Relaxed surfaces of ZrAu2 (I4/mmm)

Miller indices refer to the conventional cell with roughly a = 3.6 Å, c = 8.8 Å. A slab's termination, or an adsorbate's site, needn't be the most stable one. Unless it was free, the lattice is the bulk crystal's, which may come from another functional.

A (110) slab (20 Au and 10 Zr atoms), relaxed in r2SCAN:
30
Lattice="5.0522 0 0 0 8.8193 0 0 0 25.1045" pbc="T T F"
Zr 0 0 7.513
Au 2.526 1.465 7.494
Au 0 2.945 7.494
Zr 2.526 4.41 7.513
Au 0 5.874 7.494
Au 2.526 7.355 7.494
Zr 2.526 0 9.968
Au 0 1.462 10.044
Au 2.526 2.948 10.044
Zr 0 4.41 9.968
Au 2.526 5.871 10.044
Au 0 7.357 10.044
Zr 0 0 12.552
Au 2.526 1.469 12.552
Au 0 2.94 12.552
Zr 2.526 4.41 12.552
Au 0 5.879 12.552
Au 2.526 7.35 12.552
Zr 2.526 0 15.136
Au 0 1.462 15.061
Au 2.526 2.948 15.061
Zr 0 4.41 15.136
Au 2.526 5.871 15.061
Au 0 7.357 15.061
Zr 0 0 17.592
Au 2.526 1.465 17.611
Au 0 2.945 17.611
Zr 2.526 4.41 17.592
Au 0 5.874 17.611
Au 2.526 7.355 17.611
